Relaxed structures from a DFT study of these cases:
- an O vacancy with added N near the interface of amorphous HfO2 on amorphous InGa3Zn2O8
- an O vacancy near the interface of amorphous HfO2 on amorphous InGa3Zn2O8

They can include metastable forms and reference structures, such as a clean host or a free molecule. Learned potentials proposed many of the starting structures, and made any amorphous part.

A periodic cell (Ga30Hf40In10NO159Zn20, charge +1), relaxed in HSE06:
260
Lattice="11 0 0 0 11 0 0 0 25.96" pbc="T T T"
Ga 0.879 4.851 0.186
O 0.653 1.338 0.389
Ga 1.825 9.359 0.557
O 4.521 5.747 0.7
O 4.304 10.983 0.659
O 0.552 8.051 0.812
O 10.285 5.842 0.938
O 3.468 8.455 0.886
Zn 4.777 1.881 1.011
In 9.77 2.433 1.115
O 7.715 9.955 1.304
Zn 7.304 0.842 1.72
O 1.84 5.501 1.669
O 7.192 5.854 1.714
Zn 7.084 7.963 1.787
In 9.784 9.808 1.848
O 1.032 10.355 1.945
Ga 1.411 1.278 2.147
O 6.236 2.607 2.149
Zn 5.733 4.567 2.108
Ga 4.507 9.768 2.092
O 3.159 2.016 2.192
Ga 0.52 6.765 2.263
O 9.038 7.781 2.345
O 0.597 3.012 2.405
In 3.477 6.763 2.428
O 9.348 0.853 2.485
O 8.908 3.719 2.549
Ga 8.907 5.603 2.538
Zn 2.629 3.834 2.704
O 5.22 8.071 2.856
O 5.777 0.041 2.991
O 1.732 7.845 3.133
O 4.236 4.916 3.358
O 10.605 5.779 3.543
O 3.339 10.16 3.462
Zn 7.573 2.857 3.634
Zn 4.05 0.996 3.714
Ga 1.513 9.645 3.731
Ga 0.172 4.058 3.898
O 10.288 9.631 3.99
O 1.171 0.736 4.084
O 8.198 6.039 4.3
In 10.085 0.779 4.517
In 9.038 7.951 4.498
Ga 6.739 10.637 4.482
O 1.908 4.267 4.565
Ga 5.428 7.866 4.712
O 7.083 8.87 4.677
O 3.478 6.898 4.88
O 8.02 0.948 4.955
O 10.247 2.952 5.038
O 6.603 3.565 5.087
Ga 3.469 5.056 5.156
O 3.691 1.942 5.287
Ga 7.219 5.188 5.554
O 1.604 9.285 5.584
O 5.902 6.434 5.718
O 5.871 0.208 5.999
In 1.906 1.24 6.021
Ga 2.753 8.013 6.129
Zn 5.072 2.898 6.169
O 4.563 8.68 6.346
O 9.71 7.888 6.459
O 10.794 0.314 6.564
Zn -0.001 9.308 6.675
Ga 7.443 1.082 6.779
Ga 10.438 3.379 6.809
O 4.081 4.526 6.832
Ga 4.728 10.36 7.128
O 1.049 2.629 7.313
O 10.524 5.125 7.3
O 7.932 5.176 7.279
Zn 5.647 7.219 7.418
O 3.016 10.997 7.391
O 6.315 2.308 7.578
O 9.084 2.307 7.585
Ga 9.112 6.596 7.621
O 2.031 7.413 7.706
O 8.291 10.744 7.811
Ga 9.907 0.618 8.211
Zn 0.915 5.88 8.268
O 7.384 7.627 8.258
O 5.756 10.367 8.638
In 7.686 3.593 8.68
O 0.376 9.809 8.664
Ga 4.214 4.664 8.766
O 4.535 6.641 8.896
Ga 7.436 9.395 8.878
Ga 2.175 10.33 8.895
Zn 1.77 2.643 9.02
Zn 5.458 1.545 9.191
O 3.763 2.878 9.159
O 10.172 6.885 9.218
Ga 2.833 7.382 9.444
O 6.015 4.623 9.581
O 2.354 5.462 9.597
O 3.435 9.166 9.559
O 1.937 0.765 9.975
O 9.892 0.988 10.044
Ga 10.699 8.681 10.009
O 7.168 2.049 10.099
O 8.928 9.303 10.147
In 6.32 6.634 10.194
O 8.845 4.159 10.462
O 6.417 8.819 10.516
O 1.313 7.835 10.6
Ga 4.849 9.884 10.64
Ga 9.535 5.869 10.689
O 4.821 0.706 10.783
O 1.111 3.137 10.756
Ga 8.294 0.927 11.014
Zn 0.472 0.431 11.145
In 3.299 1.989 11.203
O 8.131 6.85 11.221
Ga 1.833 4.801 11.38
Zn 7.208 3.484 11.562
O 3.51 4.006 11.711
O 10.967 5.31 11.678
Ga 7.944 8.789 11.717
O 5.089 6.635 11.874
O 0.055 9.598 11.865
In 10.264 3.138 12.011
O 7.717 10.674 12.225
O 4.46 9.351 12.341
O 8.326 2.1 12.507
Ga 4.708 5.034 12.549
Ga 1.089 8.032 12.488
O 10.95 1.286 12.824
O 2.089 6.321 12.814
O 2.784 0.943 12.916
O 6.19 4.071 13.014
Zn 5.652 8.059 13.14
O 1.256 3.702 13.338
O 10.544 7.383 13.39
O 7.564 8.249 13.431
Zn 10.311 10.41 13.464
Zn 3.404 10.2 13.588
O 9.684 4.194 13.8
Hf 0.237 5.508 13.837
Hf 7.392 0.851 14.068
Hf 1.532 1.927 14.09
O 2.046 8.612 14.057
O 4.277 5.24 14.401
Zn 8.843 7.348 14.545
Hf 3.147 6.935 14.691
O 5.694 2.036 14.774
O 8.855 10.69 14.757
O 4.871 7.978 14.914
Hf 5.705 4.018 15.078
O 0.455 10.768 15.067
O 6.059 10.636 15.18
O 8.438 2.149 15.342
O 1.637 5.661 15.338
O 2.999 2.397 15.52
O 7.312 5.099 15.515
O 3.225 10.562 15.492
O 10.055 5.944 15.592
O 0.365 2.176 15.751
Hf 9.102 4.083 15.788
Hf 9.901 0.844 16.111
Hf 4.57 0.907 16.115
Hf 1.532 9.456 16.144
O 7.861 7.669 16.286
Hf 6.168 8.916 16.328
O 2.643 7.668 16.582
O 10.953 8.087 16.738
O 10.908 4.106 17.043
Hf 0.646 6.167 17.025
Hf 1.777 2.942 17.14
O 5.525 4.082 17.129
O 5.425 7.332 17.405
O 10.113 10.399 17.523
O 5.971 1.234 17.579
Hf 6.893 5.895 17.604
O 8.391 4.393 17.69
Hf 9.149 8.505 17.781
O 7.493 9.725 17.812
O 4.928 9.836 17.765
O 3.498 1.882 17.898
O 9.501 1.863 17.889
O 2.154 10.062 17.898
O 2.144 4.777 17.969
Hf 3.707 8.162 18.36
O 1.034 1.706 18.541
Hf 5.251 2.797 18.732
O 8.233 6.899 18.74
Hf 9.984 3.684 18.887
O 10.771 5.787 18.896
O 1.819 7.487 19.108
Hf 6.448 10.953 19.175
Hf 2.697 0.476 19.334
Hf 10.131 0.463 19.252
O 5.479 5.678 19.33
N 4.164 6.364 19.477
O 10.178 8.441 19.539
O 6.933 2.241 19.745
O 4.677 0.937 19.948
Hf 1.797 5.564 19.869
O 3.324 9.475 20.076
O 8.384 10.827 20.078
O 8.785 4.557 20.225
O 0.818 10.802 20.218
O 0.69 3.903 20.288
O 4.431 3.482 20.447
O 9.857 2.11 20.478
Hf 9.484 6.499 20.463
Hf 0.997 8.769 20.534
O 6.179 9.758 20.885
O 2.418 1.705 21.082
Hf 7.667 3.228 21.344
Hf 4.721 5.395 21.304
O 0.418 6.8 21.277
O 8.111 7.702 21.338
Hf 0.581 2.303 21.538
O 2.667 5.642 21.682
Hf 4.414 9.076 21.849
Hf 8.138 9.647 21.801
O 6.678 4.908 21.891
O 10.288 9.491 21.93
Hf 4.26 2.035 22.003
O 5.332 7.221 22.087
O 2.319 8.449 22.134
O 6.272 2.147 22.519
O 9.155 5.675 22.452
O 4.267 10.988 22.51
O 4.221 3.965 22.924
Hf 7.274 6.679 22.943
O 8.743 2.793 22.993
O 0.5 3.48 23.126
Hf 1.636 6.783 23.069
O 0.461 0.939 23.218
O 7.241 8.713 23.474
O 8.695 10.763 23.489
Hf 10.684 10.161 23.743
Hf 9.672 4.389 23.902
O 3.181 1.712 24.015
O 0.35 8.211 23.955
O 4.297 8.948 24.003
Hf 7.128 2.203 24.446
O 5.822 5.952 24.446
O 3.133 6.358 24.362
O 0.337 5.796 24.508
Hf 3.946 10.872 24.561
O 6.102 0.31 24.698
Hf 1.29 2.179 24.673
O 8.515 6.564 24.708
Hf 4.154 4.48 24.82
O 1.942 10.303 24.962
O 8.032 3.948 25.059
Hf 7.519 9.944 25.143
Hf 4.654 7.463 25.324
O 5.429 2.997 25.416
Hf 10.217 7.364 25.395
O 10.691 3.494 25.537
O 2.341 3.821 25.479
O 9.624 9.41 25.5
Zn 7.221 5.51 25.81
O 8.239 1.303 25.907
O 6.318 8.366 25.947

A periodic cell (Ga30Hf40In10NO159Zn20, charge +1), relaxed in HSE06:
260
Lattice="11 0 0 0 11 0 0 0 25.96" pbc="T T T"
Ga 0.87 4.852 0.174
O 0.654 1.33 0.368
Ga 1.832 9.344 0.56
O 4.313 10.978 0.644
O 4.542 5.735 0.677
O 0.626 7.983 0.774
O 10.287 5.832 0.931
O 3.482 8.456 0.892
Zn 4.764 1.887 0.997
In 9.752 2.433 1.111
O 7.689 9.954 1.335
Zn 7.286 0.858 1.739
O 1.849 5.491 1.661
O 7.199 5.868 1.705
Zn 7.09 7.963 1.799
In 9.771 9.825 1.863
O 1.014 10.343 1.926
Ga 1.401 1.281 2.131
O 6.223 2.617 2.144
Zn 5.734 4.573 2.091
Ga 4.516 9.782 2.095
O 3.15 2.019 2.175
Ga 0.524 6.754 2.261
O 9.064 7.787 2.338
O 0.581 3.01 2.391
In 3.471 6.771 2.448
O 9.336 0.864 2.482
O 8.885 3.717 2.543
Ga 8.904 5.598 2.547
Zn 2.635 3.838 2.689
O 5.222 8.08 2.854
O 5.767 0.058 2.996
O 1.718 7.851 3.135
O 4.239 4.93 3.345
O 3.326 10.174 3.441
O 10.603 5.771 3.535
Zn 7.556 2.868 3.644
Zn 4.035 1.009 3.715
Ga 1.5 9.658 3.723
Ga 0.179 4.054 3.894
O 10.284 9.652 3.99
O 1.169 0.749 4.062
O 8.191 6.054 4.298
In 10.086 0.801 4.517
O 1.916 4.271 4.544
In 9.045 7.962 4.496
Ga 6.743 10.662 4.484
Ga 5.441 7.889 4.71
O 7.094 8.895 4.661
O 8.021 0.982 4.944
O 3.474 6.909 4.869
O 10.246 2.966 5.04
O 6.588 3.588 5.09
Ga 3.47 5.066 5.147
O 3.681 1.959 5.286
Ga 7.216 5.204 5.565
O 1.604 9.312 5.57
O 5.905 6.459 5.719
O 5.873 0.251 5.986
In 1.893 1.261 6.02
Ga 2.754 8.038 6.109
Zn 5.064 2.908 6.183
O 4.562 8.712 6.318
O 9.72 7.911 6.449
O 10.803 0.342 6.55
Zn 0.009 9.331 6.677
Ga 7.463 1.12 6.779
Ga 10.426 3.407 6.814
O 4.076 4.548 6.819
Ga 4.724 10.393 7.104
O 1.037 2.653 7.313
O 7.933 5.193 7.286
O 10.519 5.156 7.286
O 3.011 0.018 7.385
Zn 5.644 7.251 7.416
O 6.325 2.332 7.584
O 9.083 2.33 7.598
Ga 9.101 6.629 7.618
O 2.016 7.464 7.686
O 8.312 10.775 7.799
Ga 9.932 0.637 8.22
O 7.39 7.664 8.228
Zn 0.893 5.932 8.262
O 5.774 10.401 8.593
In 7.674 3.622 8.72
O 0.368 9.873 8.659
Ga 4.202 4.701 8.752
O 4.521 6.691 8.886
Ga 7.431 9.429 8.852
Ga 2.177 10.384 8.907
Zn 1.748 2.697 9.023
O 3.75 2.912 9.132
Zn 5.509 1.512 9.176
O 10.165 6.928 9.205
Ga 2.819 7.428 9.419
O 5.987 4.666 9.539
O 2.341 5.509 9.57
O 3.432 9.208 9.564
O 1.95 0.823 9.983
Ga 10.689 8.741 10.008
O 9.916 1.023 10.058
O 7.166 2.083 10.138
O 8.912 9.365 10.137
In 6.312 6.653 10.182
O 8.806 4.192 10.5
O 6.39 8.838 10.483
O 1.309 7.893 10.573
O 4.819 0.704 10.748
Ga 9.521 5.896 10.676
Ga 4.835 9.889 10.674
O 1.087 3.205 10.753
Ga 8.306 0.939 11.004
In 3.363 2.069 11.144
Zn 0.508 0.521 11.187
O 8.128 6.901 11.178
Ga 1.824 4.883 11.366
Zn 7.259 3.473 11.692
O 3.494 4.082 11.68
O 10.965 5.393 11.657
Ga 7.911 8.833 11.686
O 0.073 9.665 11.832
O 5.172 6.613 11.913
In 10.32 3.142 12.05
O 7.638 10.714 12.2
O 4.455 9.36 12.379
O 8.432 2.072 12.518
Ga 1.118 8.107 12.468
Ga 4.763 5.005 12.559
O 2.07 6.397 12.776
O 2.938 1.11 12.918
O 0.119 1.331 12.932
O 6.047 3.83 13.089
Zn 5.663 8.061 13.177
O 1.221 3.809 13.341
O 10.568 7.492 13.388
O 7.566 8.287 13.386
Zn 10.354 10.461 13.451
Zn 3.41 10.307 13.575
O 9.596 4.288 13.703
Hf 0.174 5.583 13.805
O 2.099 8.68 14.036
Hf 7.413 0.847 14.076
Hf 1.766 2.116 14.127
O 4.225 5.276 14.344
Zn 8.94 7.586 14.524
Hf 3.123 6.946 14.644
O 8.856 10.713 14.727
O 5.74 1.891 14.947
O 4.89 7.913 14.957
O 0.29 10.53 15.138
Hf 5.321 3.834 15.223
O 6.154 10.484 15.234
O 8.563 2.157 15.305
O 1.589 5.748 15.278
O 3.071 10.825 15.423
O 3.176 2.893 15.496
O 7.032 4.923 15.6
O 9.992 5.955 15.557
Hf 8.893 4.172 15.657
O 0.706 1.916 15.838
Hf 9.972 0.839 16.087
Hf 1.562 9.443 16.136
O 7.978 7.801 16.203
Hf 4.744 0.594 16.282
Hf 6.17 8.732 16.368
O 2.655 7.666 16.572
O 10.942 8.09 16.767
O 10.963 4.04 16.897
Hf 0.588 6.159 16.973
Hf 1.909 2.976 17.177
O 5.316 4.033 17.264
O 4.78 9.796 17.5
O 8.464 4.349 17.636
O 5.447 7.218 17.62
O 9.975 10.394 17.552
O 6.048 1.178 17.724
Hf 6.813 5.614 17.813
Hf 9.101 8.492 17.796
O 3.509 1.77 17.877
O 9.556 1.838 17.88
O 2.172 10.059 17.903
O 2.098 4.855 17.972
O 7.373 9.6 17.987
Hf 3.609 8.131 18.393
O 1.038 1.772 18.654
O 8.174 6.828 18.743
Hf 10.116 3.641 18.759
O 10.726 5.778 18.839
Hf 5.302 2.775 18.898
O 1.628 7.604 19.07
Hf 10.177 0.466 19.241
Hf 2.711 0.46 19.347
Hf 6.55 10.964 19.321
N 6.118 4.762 19.619
O 3.721 6.427 19.616
O 10.057 8.386 19.599
O 7.013 2.013 19.863
Hf 1.698 5.665 19.864
O 4.694 0.935 20.029
O 3.532 9.453 20.022
O 8.937 4.431 20.16
O 0.833 10.713 20.162
O 8.471 10.796 20.151
O 0.712 3.904 20.262
O 4.098 3.393 20.428
Hf 9.378 6.41 20.395
O 9.842 2.071 20.54
Hf 0.822 8.729 20.584
O 6.59 4.732 21.017
O 6.249 9.755 21.009
Hf 4.574 5.327 21.1
O 2.388 1.565 21.166
Hf 7.893 3.075 21.284
O 0.284 6.731 21.32
O 8.176 7.686 21.416
Hf 0.606 2.346 21.52
O 2.552 5.534 21.713
Hf 4.434 9.048 21.843
Hf 8.212 9.642 21.851
Hf 4.25 2.014 22.006
O 5.345 7.112 21.975
O 10.33 9.502 21.987
O 2.319 8.381 22.052
O 8.717 5.401 22.41
O 6.305 2.22 22.51
O 4.26 10.953 22.514
O 4.325 4.008 22.876
Hf 7.208 6.772 22.97
O 8.77 2.705 23.082
O 0.469 3.494 23.122
Hf 1.639 6.747 23.063
O 0.465 0.946 23.233
O 7.258 8.702 23.522
O 8.73 10.733 23.545
Hf 10.738 10.174 23.811
Hf 9.607 4.383 23.928
O 3.192 1.717 24.013
O 0.363 8.207 23.965
O 4.304 8.909 23.995
Hf 7.113 2.187 24.436
O 5.84 5.943 24.404
O 3.138 6.36 24.362
O 0.293 5.781 24.473
Hf 3.939 10.853 24.546
O 6.092 0.293 24.665
Hf 1.276 2.198 24.657
O 8.556 6.532 24.667
Hf 4.158 4.476 24.775
O 1.933 10.276 24.951
O 8.015 3.918 25.115
Hf 7.53 9.977 25.192
O 5.411 2.992 25.402
O 2.332 3.846 25.436
Hf 10.23 7.364 25.404
Hf 4.647 7.453 25.358
O 10.677 3.488 25.54
O 9.649 9.408 25.561
Zn 7.229 5.523 25.802
O 8.21 1.246 25.909
O 6.33 8.351 25.945

A periodic cell (Ga30Hf40In10NO159Zn20, net moment 1 μB), relaxed in HSE06:
260
Lattice="11 0 0 0 11 0 0 0 25.96" pbc="T T T"
O 6.282 8.374 0.003
Ga 0.864 4.851 0.17
O 0.632 1.341 0.396
Ga 1.801 9.361 0.559
O 4.509 5.75 0.726
O 4.284 10.987 0.663
O 0.509 8.071 0.824
O 10.266 5.846 0.939
O 3.44 8.459 0.903
Zn 4.753 1.89 0.993
In 9.748 2.434 1.109
O 7.697 9.961 1.301
Zn 7.281 0.848 1.699
O 1.821 5.505 1.659
O 7.179 5.854 1.706
Zn 7.068 7.964 1.785
In 9.769 9.808 1.835
O 1.026 10.363 1.949
Ga 1.397 1.285 2.146
O 6.209 2.619 2.142
Zn 5.696 4.579 2.072
Ga 4.489 9.774 2.092
O 3.145 2.023 2.192
Ga 0.504 6.768 2.255
O 9.014 7.786 2.349
O 0.584 3.018 2.406
In 3.46 6.764 2.438
O 9.338 0.853 2.478
Ga 8.892 5.611 2.53
O 8.897 3.724 2.55
Zn 2.61 3.842 2.7
O 5.209 8.077 2.86
O 5.765 0.049 2.986
O 1.715 7.844 3.137
O 4.218 4.915 3.365
O 10.59 5.788 3.542
O 3.33 10.164 3.471
Zn 7.54 2.878 3.614
Zn 4.04 1.005 3.71
Ga 1.499 9.647 3.729
Ga 0.154 4.066 3.894
O 10.284 9.636 3.982
O 1.162 0.745 4.085
O 8.186 6.046 4.296
In 10.078 0.786 4.508
In 9.035 7.955 4.495
Ga 6.736 10.644 4.47
O 1.889 4.278 4.566
Ga 5.427 7.872 4.711
O 7.08 8.879 4.679
O 8.017 0.952 4.949
O 3.469 6.903 4.883
O 10.242 2.958 5.04
O 6.599 3.568 5.094
Ga 3.453 5.059 5.156
O 3.679 1.949 5.288
Ga 7.215 5.192 5.554
O 1.6 9.293 5.583
O 5.896 6.438 5.718
O 5.862 0.227 5.979
In 1.897 1.239 6.023
Ga 2.753 8.024 6.128
Zn 5.061 2.904 6.17
O 4.564 8.69 6.339
O 9.719 7.896 6.451
O 10.793 0.32 6.562
Zn 0.003 9.316 6.686
Ga 7.436 1.092 6.766
Ga 10.442 3.394 6.807
O 4.068 4.532 6.83
Ga 4.731 10.372 7.115
O 1.044 2.63 7.319
O 10.536 5.139 7.293
O 7.942 5.184 7.273
Zn 5.653 7.232 7.416
O 3.018 10.997 7.389
O 6.315 2.317 7.573
O 9.084 2.324 7.58
Ga 9.117 6.609 7.618
O 2.041 7.428 7.71
O 8.296 10.758 7.794
Ga 9.903 0.643 8.201
O 7.396 7.644 8.235
Zn 0.921 5.895 8.274
O 5.769 10.389 8.612
In 7.684 3.604 8.679
O 0.402 9.807 8.664
Ga 4.208 4.671 8.765
O 4.54 6.658 8.89
Ga 7.441 9.411 8.859
Ga 2.193 10.338 8.905
Zn 1.778 2.655 9.022
Zn 5.469 1.54 9.185
O 3.769 2.88 9.153
O 10.191 6.895 9.21
Ga 2.845 7.391 9.447
O 6.011 4.639 9.555
O 2.365 5.467 9.593
O 3.45 9.177 9.586
O 1.951 0.779 9.975
O 9.899 0.99 10.033
Ga 10.718 8.69 10.013
O 7.175 2.056 10.095
O 8.943 9.317 10.129
In 6.32 6.642 10.19
O 8.86 4.162 10.447
O 6.424 8.833 10.487
O 1.332 7.834 10.6
Ga 9.55 5.869 10.678
Ga 4.863 9.888 10.672
O 4.824 0.708 10.774
O 1.115 3.152 10.756
Ga 8.306 0.939 11.017
Zn 0.481 0.45 11.136
In 3.313 2.002 11.207
O 8.141 6.856 11.176
Ga 1.837 4.811 11.395
Zn 7.242 3.478 11.572
O 3.524 4.025 11.691
O 10.975 5.331 11.684
Ga 7.952 8.804 11.685
O 5.093 6.671 11.87
O 0.086 9.607 11.851
In 10.285 3.148 12.028
O 7.701 10.685 12.212
O 4.525 9.38 12.386
O 8.366 2.102 12.503
Ga 4.718 5.059 12.529
Ga 1.129 8.043 12.491
O 10.992 1.297 12.821
O 2.105 6.331 12.818
O 2.819 0.961 12.927
O 6.199 4.093 12.976
Zn 5.693 8.061 13.187
O 1.277 3.726 13.338
O 10.586 7.414 13.402
O 7.601 8.245 13.378
Zn 10.381 10.419 13.468
Zn 3.453 10.229 13.624
O 9.71 4.207 13.796
Hf 0.253 5.532 13.86
Hf 7.416 0.802 14.093
Hf 1.566 1.95 14.104
O 2.103 8.628 14.051
O 4.291 5.253 14.37
Zn 8.903 7.439 14.544
O 5.731 2.023 14.731
Hf 3.175 6.937 14.705
O 8.924 10.678 14.739
O 4.914 7.951 14.963
Hf 5.714 4.012 15.054
O 0.527 10.798 15.061
O 8.479 2.128 15.332
O 6.121 10.621 15.267
O 1.654 5.694 15.36
O 3.033 2.447 15.503
O 7.327 5.041 15.548
O 3.294 10.585 15.525
O 10.07 5.95 15.602
O 0.405 2.195 15.763
Hf 9.14 4.078 15.787
Hf 9.945 0.85 16.109
Hf 4.598 0.984 16.127
O 7.919 7.829 16.196
Hf 1.573 9.466 16.154
Hf 6.152 8.873 16.43
O 2.696 7.688 16.595
O 10.981 8.116 16.702
O 5.386 3.987 17.039
O 10.954 4.122 17.048
Hf 0.671 6.205 17.073
Hf 1.827 2.991 17.157
O 5.455 7.214 17.54
O 10.114 10.397 17.511
O 5.952 1.22 17.616
O 8.45 4.309 17.687
Hf 6.907 5.712 17.71
Hf 9.141 8.511 17.744
O 9.518 1.846 17.884
O 3.491 1.87 17.887
O 4.936 9.732 17.916
O 7.488 9.711 17.881
O 2.154 10.096 17.895
O 2.163 4.834 18.006
Hf 3.67 8.088 18.435
O 1.041 1.783 18.565
O 8.26 6.869 18.682
Hf 5.288 2.851 18.805
Hf 10.043 3.66 18.893
O 10.745 5.765 18.906
O 1.643 7.521 18.981
Hf 6.398 10.938 19.211
Hf 10.067 0.436 19.258
Hf 2.668 0.504 19.321
N 6.044 4.882 19.416
O 10.128 8.444 19.544
O 3.802 6.458 19.669
O 6.914 2.102 19.811
Hf 1.77 5.629 19.917
O 4.626 0.932 19.99
O 3.258 9.422 20.09
O 8.355 10.806 20.112
O 8.812 4.526 20.235
O 0.769 10.789 20.171
O 0.706 3.905 20.319
O 4.163 3.435 20.419
Hf 9.455 6.495 20.439
O 9.846 2.094 20.472
Hf 0.956 8.774 20.51
O 6.139 9.746 20.926
O 2.354 1.603 21.138
Hf 4.741 5.328 21.169
Hf 7.634 3.224 21.309
O 0.399 6.801 21.263
O 8.062 7.683 21.322
Hf 0.555 2.302 21.535
O 2.631 5.582 21.743
Hf 8.097 9.625 21.801
Hf 4.369 9.048 21.864
O 10.263 9.481 21.927
Hf 4.211 2.009 21.985
O 6.643 4.887 21.951
O 5.291 7.182 22.013
O 2.282 8.434 22.138
O 6.23 2.141 22.515
O 9.127 5.688 22.458
O 4.23 10.964 22.525
O 4.239 3.955 22.894
Hf 7.229 6.668 22.93
O 8.708 2.79 22.965
O 0.469 3.468 23.136
Hf 1.629 6.763 23.064
O 0.419 0.933 23.237
O 7.183 8.701 23.474
O 8.66 10.742 23.49
Hf 10.652 10.15 23.736
Hf 9.652 4.377 23.876
O 3.158 1.707 24.023
O 0.324 8.207 23.961
O 4.268 8.926 24.013
Hf 7.096 2.209 24.422
O 3.099 6.356 24.398
O 0.305 5.791 24.504
O 5.784 5.96 24.454
Hf 3.922 10.863 24.558
O 6.078 0.309 24.704
Hf 1.264 2.172 24.672
O 8.475 6.598 24.712
Hf 4.134 4.479 24.766
O 8.006 3.957 25.031
O 1.925 10.301 24.968
Hf 7.488 9.933 25.135
Hf 4.623 7.453 25.348
O 5.407 3.008 25.409
Hf 10.189 7.36 25.387
O 10.665 3.497 25.537
O 2.322 3.822 25.46
O 9.594 9.41 25.501
Zn 7.205 5.514 25.799
O 8.213 1.325 25.903
